Relaxed crystal structures

ZnSi7P2 (I-4m2), relaxed in HSE06:
{"group": "I-4m2", "cell": {"a": 3.811, "c": 27.197}, "sites": [["Zn", "2a", 0, 0, 0], ["P", "4f", 0, 0.5, 0.0514], ["Si", "4e", 0, 0, 0.4006], ["Si", "4f", 0, 0.5, 0.8506], ["Si", "4e", 0, 0, 0.1997], ["Si", "2c", 0, 0.5, 0.25]]}

ZnSi3P2 (I-4m2), relaxed in HSE06:
{"group": "I-4m2", "cell": {"a": 3.777, "c": 16.387}, "sites": [["Zn", "2a", 0, 0, 0], ["P", "4f", 0, 0.5, 0.0861], ["Si", "4e", 0, 0, 0.3337], ["Si", "2d", 0, 0.5, 0.75]]}

ZnGa4P4S (R3m), relaxed in HSE06:
{"group": "R3m", "cell": {"a": 3.861, "c": 47.387}, "sites": [["Zn", "3a", 0, 0, 0], ["P", "3a", 0, 0, 0.0493], ["Ga", "3a", 0, 0, 0.399], ["P", "3a", 0, 0, 0.4494], ["Ga", "3a", 0, 0, 0.799], ["P", "3a", 0, 0, 0.8494], ["Ga", "3a", 0, 0, 0.1991], ["P", "3a", 0, 0, 0.2494], ["Ga", "3a", 0, 0, 0.5989], ["S", "3a", 0, 0, 0.6478]]}

ZnSi7P2 (R3m), relaxed in HSE06:
{"group": "R3m", "cell": {"a": 3.828, "c": 46.929}, "sites": [["Zn", "3a", 0, 0, 0], ["P", "3a", 0, 0, 0.0537], ["Si", "3a", 0, 0, 0.4052], ["Si", "3a", 0, 0, 0.455], ["Si", "3a", 0, 0, 0.8049], ["Si", "3a", 0, 0, 0.8551], ["Si", "3a", 0, 0, 0.2053], ["Si", "3a", 0, 0, 0.2555], ["Si", "3a", 0, 0, 0.606], ["P", "3a", 0, 0, 0.6534]]}

ZnSi7P2 (P-4m2), relaxed in HSE06:
{"group": "P-4m2", "cell": {"a": 3.807, "c": 27.224}, "sites": [["Si", "1a", 0, 0, 0], ["P", "2g", 0, 0.5, 0.0477], ["Zn", "2f", 0.5, 0.5, 0.099], ["P", "2g", 0, 0.5, 0.8496], ["Si", "2e", 0, 0, 0.1984], ["Si", "2g", 0, 0.5, 0.2485], ["Si", "2f", 0.5, 0.5, 0.2987], ["Si", "2g", 0, 0.5, 0.6509], ["Si", "2e", 0, 0, 0.3994], ["Si", "2g", 0, 0.5, 0.4497], ["Si", "1c", 0.5, 0.5, 0.5]]}

ZnSi7P2 (P-4m2), relaxed in HSE06:
{"group": "P-4m2", "cell": {"a": 3.805, "c": 54.459}, "sites": [["Si", "1a", 0, 0, 0], ["P", "2g", 0, 0.5, 0.0238], ["Zn", "2f", 0.5, 0.5, 0.0495], ["P", "2g", 0, 0.5, 0.9248], ["Si", "2e", 0, 0, 0.099], ["P", "2g", 0, 0.5, 0.1229], ["Zn", "2f", 0.5, 0.5, 0.1485], ["P", "2g", 0, 0.5, 0.8257], ["Si", "2e", 0, 0, 0.1983], ["Si", "2g", 0, 0.5, 0.2233], ["Si", "2f", 0.5, 0.5, 0.2484], ["Si", "2g", 0, 0.5, 0.7264], ["Si", "2e", 0, 0, 0.2988], ["Si", "2g", 0, 0.5, 0.3239], ["Si", "2f", 0.5, 0.5, 0.3491], ["Si", "2g", 0, 0.5, 0.6258], ["Si", "2e", 0, 0, 0.3994], ["Si", "2g", 0, 0.5, 0.4245], ["Si", "2f", 0.5, 0.5, 0.4497], ["Si", "2g", 0, 0.5, 0.5252], ["Si", "1d", 0, 0, 0.5]]}
